Relaxed structures: Fmmm Rb2P3(111) on I-42d CuGaSe2(101)

2 cells of Rb2P3(111) on 3 of CuGaSe2(101), with [1-10] along [11-1]; the film is strained by +3.6% and −4.4% in the plane and +0.5% along its normal. The learned potential PET-MAD placed the film on the substrate, for up to three pairs of terminations. DFT then relaxed up to 6 Å on each side of the interface, with the rest of the substrate held and the rest of the film rigid, and the same atoms of each slab alone.

The interface (30 Cu, 30 Ga, 48 P, 32 Rb and 60 Se atoms), relaxed in r2SCAN+rVV10:
200
Lattice="-2.7971 6.1885 0 -13.9858 -6.1885 0 0 0 61.44" pbc="T T F"
Se -15.368 -0.883 6.841
Se -9.774 -0.883 6.841
Se -4.179 -0.883 6.841
Se -12.672 -3.274 7.852
Se -9.874 2.914 7.852
Se -4.28 2.914 7.852
Ga -14.379 0.838 8.029
Ga -8.784 0.838 8.029
Ga -3.19 0.838 8.029
Ga -11.201 -1.532 8.626
Ga -5.606 -1.532 8.626
Ga -2.809 4.657 8.626
Se -12.502 0.423 9.405
Se -6.907 0.423 9.405
Se -1.313 0.423 9.405
Cu -13.873 -3.852 9.845
Cu -11.076 2.336 9.845
Cu -5.482 2.336 9.845
Se -15.382 -2.083 10.542
Se -9.787 -2.083 10.542
Se -6.99 4.105 10.542
Cu -14.018 -0.21 11.158
Cu -8.424 -0.21 11.158
Cu -2.829 -0.21 11.158
Se -12.592 -4.522 11.776
Se -9.795 1.666 11.776
Se -4.201 1.666 11.776
Ga -11.189 -2.662 12.417
Ga -8.392 3.527 12.417
Ga -2.797 3.527 12.417
Se -12.609 -0.798 13.041
Se -7.015 -0.798 13.041
Se -4.217 5.39 13.041
Ga -13.986 -5.124 13.665
Ga -11.189 1.065 13.665
Ga -5.594 1.065 13.665
Se -9.79 -3.251 14.308
Se -6.993 2.938 14.308
Se -1.399 2.938 14.308
Cu -13.986 -1.397 14.912
Cu -8.392 -1.397 14.912
Cu -5.594 4.791 14.912
Se -15.363 0.466 15.536
Se -9.768 0.466 15.536
Se -4.174 0.466 15.536
Cu -11.189 -3.859 16.16
Cu -8.392 2.329 16.16
Cu -2.797 2.329 16.16
Se -12.587 -2.006 16.765
Se -6.993 -2.006 16.765
Se -4.196 4.183 16.765
Ga -11.189 -0.133 17.407
Ga -5.594 -0.133 17.407
Ga -2.797 6.055 17.407
Se -12.609 1.73 18.031
Se -7.014 1.73 18.031
Se -1.42 1.73 18.031
Ga -13.986 -2.595 18.655
Ga -8.392 -2.595 18.655
Ga -5.594 3.593 18.655
Se -15.384 -0.722 19.298
Se -9.79 -0.722 19.298
Se -4.196 -0.722 19.298
Cu -13.986 1.131 19.903
Cu -8.392 1.131 19.903
Cu -2.797 1.131 19.903
Se -12.566 -3.194 20.526
Se -9.768 2.994 20.526
Se -4.174 2.994 20.526
Cu -11.189 -1.331 21.15
Cu -5.594 -1.331 21.15
Cu -2.797 4.858 21.15
Se -12.587 0.523 21.755
Se -6.993 0.523 21.755
Se -1.399 0.523 21.755
Ga -13.986 -3.793 22.398
Ga -11.189 2.396 22.398
Ga -5.594 2.396 22.398
Se -15.406 -1.93 23.022
Se -9.812 -1.93 23.022
Se -7.014 4.259 23.022
Ga -13.986 -0.066 23.645
Ga -8.392 -0.066 23.645
Ga -2.797 -0.066 23.645
Se -12.587 -4.382 24.288
Se -9.79 1.806 24.288
Se -4.196 1.806 24.288
Cu -11.189 -2.529 24.893
Cu -8.392 3.66 24.893
Cu -2.797 3.66 24.893
Se -12.566 -0.665 25.517
Se -6.971 -0.665 25.517
Se -4.174 5.523 25.517
Cu -11.252 1.237 26.107
Cu -5.567 1.157 26.14
Cu -13.925 -5.023 26.189
Se -15.312 -3.127 26.682
Se -6.985 3.002 26.688
Se -9.845 -3.118 26.78
Ga -13.939 -1.282 27.426
Ga -8.422 -1.272 27.368
Ga -5.577 4.84 27.366
Se -9.872 0.593 27.946
Se -4.121 0.573 27.942
Se -15.267 0.653 28.042
Ga -8.445 2.468 28.544
Ga -2.571 2.338 28.611
Ga -11.038 -3.664 28.846
Se -6.961 -1.812 29.223
Se -4.053 4.243 29.203
Se -12.666 -1.86 29.445
Cu -0.285 0.246 29.412
Cu -5.907 0.334 29.377
Cu -11.639 0.296 29.458
Cu -5.653 2.897 30.056
Se -7.447 1.656 30.539
Se -1.59 1.696 30.632
Se -9.761 -4.195 30.798
Cu -14.316 -2.508 31.078
Cu -7.791 -2.858 31.211
Rb -10.293 -0.87 32.368
Rb -4.559 5.216 32.971
Rb -12.505 -4.562 33.149
P -14.953 -1.964 33.14
P -7.05 -2.327 33.233
Rb -6.908 1.387 33.61
P -5.065 -1.519 33.661
P -2.007 2.53 34.026
P -13.198 -1.132 34.108
P -10.392 1.968 34.112
P -0.98 1.412 35.571
P -7.022 4.178 35.609
P -12.312 -2.174 35.769
P -9.4 1.356 35.909
Rb -7.51 -1.56 36.45
Rb -4.315 1.452 36.42
Rb -15.691 -1.412 36.516
Rb -12.759 1.396 36.483
P -13.276 -3.913 36.564
P -7.652 2.37 36.608
P -9.177 -2.667 39.229
Rb -9.504 1.006 39.219
Rb -1.113 1.006 39.219
P -3.583 3.521 39.229
Rb -12.494 -1.893 39.359
Rb -6.9 4.295 39.359
P -12.812 1.694 39.991
P -4.42 1.694 39.991
P -15.804 -1.845 40.112
P -7.412 -1.845 40.112
P -11.871 0.719 41.669
P -3.48 0.719 41.669
P -14.852 -2.827 41.782
P -6.461 -2.827 41.782
Rb -12.391 -5.408 42.421
Rb -6.796 0.78 42.421
Rb -9.781 -2.128 42.568
P -10.118 1.553 42.568
P -1.727 1.553 42.568
Rb -4.187 4.06 42.568
P -11.684 -3.358 45.232
Rb -12.011 0.314 45.222
Rb -3.619 0.314 45.222
P -6.09 2.83 45.232
Rb -15.001 -2.584 45.362
Rb -6.609 -2.584 45.362
P -12.521 -5.185 45.994
P -6.927 1.003 45.994
P -9.919 -2.536 46.115
P -4.325 3.652 46.115
P -14.378 0.028 47.672
P -5.987 0.028 47.672
P -8.968 -3.518 47.785
P -3.373 2.67 47.785
Rb -9.303 0.089 48.424
Rb -0.912 0.089 48.424
Rb -12.288 -2.819 48.571
P -12.625 0.862 48.572
P -4.233 0.862 48.572
Rb -6.694 3.369 48.571
P -14.141 -4.041 51.215
Rb -14.49 -0.349 51.229
Rb -6.098 -0.349 51.229
P -8.547 2.148 51.215
Rb -9.063 -3.223 51.312
Rb -3.468 2.966 51.312
P -9.408 0.336 52.009
P -1.016 0.336 52.009
P -12.37 -3.214 52.11
P -6.776 2.975 52.11
P -8.48 -0.601 53.725
P -2.885 5.588 53.725
P -11.415 -4.203 53.778
P -5.821 1.985 53.778
Rb -11.778 -0.702 54.369
Rb -3.387 -0.702 54.369
Rb -14.768 -3.445 54.523
Rb -9.174 2.743 54.523
P -15.109 0.224 54.612
P -6.718 0.223 54.612

The strained slab of Fmmm Rb2P3(111) alone (48 P and 32 Rb atoms), relaxed in r2SCAN+rVV10:
80
Lattice="-2.7971 6.1885 0 -13.9858 -6.1885 0 0 0 34.56" pbc="T T F"
P -15.042 -2.079 6.526
P -6.655 -2.075 6.531
Rb -12.645 -4.56 6.687
Rb -7.048 1.63 6.688
Rb -10.015 -1.113 6.81
Rb -4.419 5.073 6.811
P -10.371 2.373 7.407
P -1.983 2.377 7.412
P -13.328 -1.197 7.478
P -4.931 -1.202 7.473
P -12.361 -2.175 9.149
P -9.416 1.384 9.077
P -1.021 1.381 9.073
P -6.772 4.018 9.157
Rb -15.679 -1.49 9.94
Rb -7.287 -1.491 9.938
Rb -12.728 1.399 9.858
Rb -4.334 1.397 9.859
P -13.241 -3.968 9.98
P -7.641 2.214 9.974
P -9.169 -2.689 12.619
Rb -9.496 0.984 12.609
Rb -1.104 0.984 12.609
P -3.575 3.5 12.619
Rb -12.486 -1.915 12.749
Rb -6.891 4.274 12.749
P -12.803 1.673 13.381
P -4.412 1.673 13.381
P -15.796 -1.866 13.502
P -7.404 -1.866 13.502
P -11.863 0.697 15.06
P -3.472 0.697 15.06
P -14.844 -2.849 15.172
P -6.453 -2.849 15.172
Rb -12.383 -5.43 15.811
Rb -6.788 0.759 15.811
Rb -9.773 -2.15 15.958
P -10.11 1.532 15.959
P -1.718 1.532 15.959
Rb -4.179 4.039 15.958
P -11.676 -3.38 18.622
Rb -12.002 0.293 18.612
Rb -3.611 0.293 18.612
P -6.081 2.809 18.622
Rb -14.992 -2.606 18.752
Rb -6.601 -2.606 18.752
P -12.513 -5.207 19.384
P -6.918 0.982 19.384
P -9.911 -2.558 19.506
P -4.316 3.631 19.506
P -14.37 0.006 21.063
P -5.978 0.006 21.063
P -8.959 -3.54 21.176
P -3.365 2.649 21.176
Rb -9.295 0.068 21.814
Rb -0.903 0.068 21.814
Rb -12.28 -2.841 21.961
P -12.617 0.84 21.962
P -4.225 0.84 21.962
Rb -6.685 3.348 21.961
P -14.133 -4.062 24.605
Rb -14.482 -0.37 24.619
Rb -6.09 -0.37 24.619
P -8.539 2.126 24.605
Rb -9.054 -3.244 24.702
Rb -3.46 2.945 24.702
P -9.399 0.315 25.399
P -1.008 0.315 25.399
P -12.362 -3.235 25.501
P -6.767 2.953 25.501
P -8.471 -0.622 27.115
P -2.877 5.566 27.115
P -11.407 -4.224 27.169
P -5.813 1.964 27.169
Rb -11.77 -0.723 27.759
Rb -3.378 -0.723 27.759
Rb -14.76 -3.467 27.913
Rb -9.165 2.722 27.913
P -15.101 0.202 28.002
P -6.709 0.202 28.002

The interface (30 Cu, 30 Ga, 48 P, 32 Rb and 60 Se atoms), relaxed in r2SCAN+rVV10:
200
Lattice="-2.7971 6.1885 0 -13.9858 -6.1885 0 0 0 61.44" pbc="T T F"
Se -12.968 1.667 6.907
Se -7.374 1.667 6.907
Se -1.78 1.667 6.907
Cu -14.066 -5.806 7.598
Cu -11.269 0.382 7.598
Cu -5.675 0.382 7.598
Cu -14.308 -3.24 8.193
Cu -8.714 -3.24 8.193
Cu -5.917 2.949 8.193
Se -15.28 -0.962 8.49
Se -9.686 -0.962 8.49
Se -4.092 -0.962 8.49
Ga -13.901 1.01 8.999
Ga -8.307 1.01 8.999
Ga -2.712 1.01 8.999
Se -12.566 -3.348 9.744
Se -9.768 2.841 9.744
Se -4.174 2.84 9.744
Ga -11.184 -1.436 10.34
Ga -5.59 -1.436 10.34
Ga -2.793 4.752 10.34
Se -12.591 0.419 10.979
Se -6.996 0.419 10.979
Se -1.402 0.419 10.979
Cu -13.991 -3.923 11.582
Cu -11.194 2.265 11.582
Cu -5.6 2.265 11.582
Se -15.363 -2.063 12.206
Se -9.768 -2.063 12.206
Se -6.971 4.126 12.206
Cu -13.986 -0.2 12.83
Cu -8.392 -0.199 12.83
Cu -2.797 -0.199 12.83
Se -12.587 -4.535 13.434
Se -9.79 1.654 13.434
Se -4.196 1.654 13.434
Ga -11.189 -2.662 14.077
Ga -8.392 3.527 14.077
Ga -2.797 3.527 14.077
Se -12.609 -0.798 14.701
Se -7.015 -0.798 14.701
Se -4.217 5.39 14.701
Ga -13.986 -5.124 15.325
Ga -11.189 1.065 15.325
Ga -5.594 1.065 15.325
Se -9.79 -3.251 15.968
Se -6.993 2.938 15.968
Se -1.399 2.938 15.968
Cu -13.986 -1.397 16.572
Cu -8.392 -1.397 16.572
Cu -5.594 4.791 16.572
Se -15.363 0.466 17.196
Se -9.768 0.466 17.196
Se -4.174 0.466 17.196
Cu -11.189 -3.859 17.82
Cu -8.392 2.329 17.82
Cu -2.797 2.329 17.82
Se -12.587 -2.006 18.424
Se -6.993 -2.006 18.424
Se -4.196 4.183 18.424
Ga -11.189 -0.133 19.067
Ga -5.594 -0.133 19.067
Ga -2.797 6.055 19.067
Se -12.609 1.73 19.691
Se -7.014 1.73 19.691
Se -1.42 1.73 19.691
Ga -13.986 -2.595 20.315
Ga -8.392 -2.595 20.315
Ga -5.594 3.593 20.315
Se -15.384 -0.722 20.958
Se -9.79 -0.722 20.958
Se -4.196 -0.722 20.958
Cu -13.986 1.131 21.562
Cu -8.392 1.131 21.562
Cu -2.797 1.131 21.562
Se -12.566 -3.194 22.186
Se -9.768 2.994 22.186
Se -4.174 2.994 22.186
Cu -11.189 -1.331 22.81
Cu -5.594 -1.331 22.81
Cu -2.797 4.858 22.81
Se -12.587 0.523 23.415
Se -6.993 0.523 23.415
Se -1.399 0.523 23.415
Ga -13.986 -3.793 24.058
Ga -11.189 2.396 24.058
Ga -5.594 2.396 24.058
Se -15.406 -1.93 24.681
Se -9.812 -1.93 24.681
Se -7.014 4.259 24.681
Ga -13.986 -0.066 25.305
Ga -8.392 -0.066 25.305
Ga -2.797 -0.066 25.305
Se -12.586 -4.401 25.947
Se -9.745 1.834 25.932
Se -4.215 1.788 25.97
Cu -11.176 -2.559 26.589
Cu -2.813 3.646 26.57
Cu -8.328 3.669 26.642
Se -12.536 -0.649 27.123
Se -6.947 -0.633 27.16
Se -4.212 5.506 27.182
Cu -13.908 -5.106 27.833
Cu -11.038 1.111 27.794
Cu -5.561 1.231 27.919
Se -9.647 -3.175 28.309
Se -15.234 -3.147 28.273
Se -7.026 3.008 28.563
Ga -8.39 -1.16 29.033
Ga -13.966 -1.147 29.002
Ga -5.638 4.92 29.078
Ga -11.587 -3.541 29.564
Ga -3.158 2.648 29.572
Se -9.892 0.538 29.774
Se -15.453 0.566 29.812
Se -4.232 0.571 29.844
Ga -8.507 2.376 30.524
Se -12.533 -1.807 30.777
Se -7.064 -1.848 30.835
Se -4.024 4.431 30.784
Rb -9.135 -3.418 32.912
P -8.392 2.047 32.964
P -14.156 -4.265 33.191
Rb -14.692 -0.615 33.16
Rb -5.568 -0.245 33.162
P -9.188 0.118 33.524
Rb -3.373 2.862 33.624
P -6.666 2.925 33.92
P -12.337 -3.449 33.995
P -1.079 0.237 34.153
P -8.351 -0.786 35.291
P -11.317 -4.424 35.634
P -5.971 1.988 35.75
P -2.858 5.418 35.763
Rb -11.69 -0.797 36.203
Rb -9.324 2.49 36.266
Rb -3.408 -0.754 36.45
P -6.781 0.123 36.395
Rb -14.579 -3.617 36.562
P -14.998 0.013 36.553
Rb -8.527 -1.21 39.116
P -10.998 1.306 39.126
P -2.606 1.306 39.126
Rb -2.933 4.979 39.116
Rb -11.517 -4.109 39.256
Rb -5.923 2.08 39.256
P -11.835 -0.521 39.888
P -3.443 -0.521 39.888
P -14.827 -4.06 40.009
P -9.233 2.128 40.009
P -10.894 -1.497 41.566
P -5.3 4.692 41.566
P -13.875 -5.042 41.679
P -8.281 1.146 41.679
Rb -14.211 -1.435 42.318
Rb -5.819 -1.435 42.318
P -9.141 -0.662 42.465
Rb -11.602 1.845 42.464
Rb -3.21 1.845 42.464
P -3.547 5.526 42.465
Rb -11.034 -1.901 45.119
P -13.504 0.615 45.129
P -5.113 0.615 45.129
Rb -5.439 4.287 45.119
Rb -14.024 -4.8 45.259
Rb -8.429 1.389 45.259
P -14.341 -1.212 45.891
P -5.95 -1.212 45.891
P -11.739 1.437 46.012
P -3.348 1.437 46.012
P -13.401 -2.188 47.569
P -5.01 -2.188 47.569
P -10.788 0.455 47.682
P -2.396 0.455 47.682
Rb -8.326 -2.126 48.321
Rb -2.732 4.062 48.321
P -11.648 -1.353 48.468
P -3.256 -1.353 48.468
Rb -14.108 1.154 48.468
Rb -5.717 1.154 48.468
Rb -13.513 -2.564 51.126
P -15.961 -0.068 51.111
P -7.57 -0.068 51.111
Rb -7.919 3.624 51.126
Rb -10.883 0.75 51.208
Rb -2.491 0.751 51.208
P -8.431 -1.879 51.906
P -2.836 4.309 51.906
P -14.19 0.759 52.007
P -5.799 0.76 52.007
P -7.503 -2.816 53.622
P -1.908 3.372 53.622
P -13.236 -0.23 53.675
P -4.844 -0.23 53.675
Rb -10.801 -2.917 54.266
Rb -5.207 3.271 54.266
Rb -13.791 -5.66 54.419
Rb -8.197 0.528 54.419
P -14.132 -1.992 54.509
P -5.741 -1.992 54.509
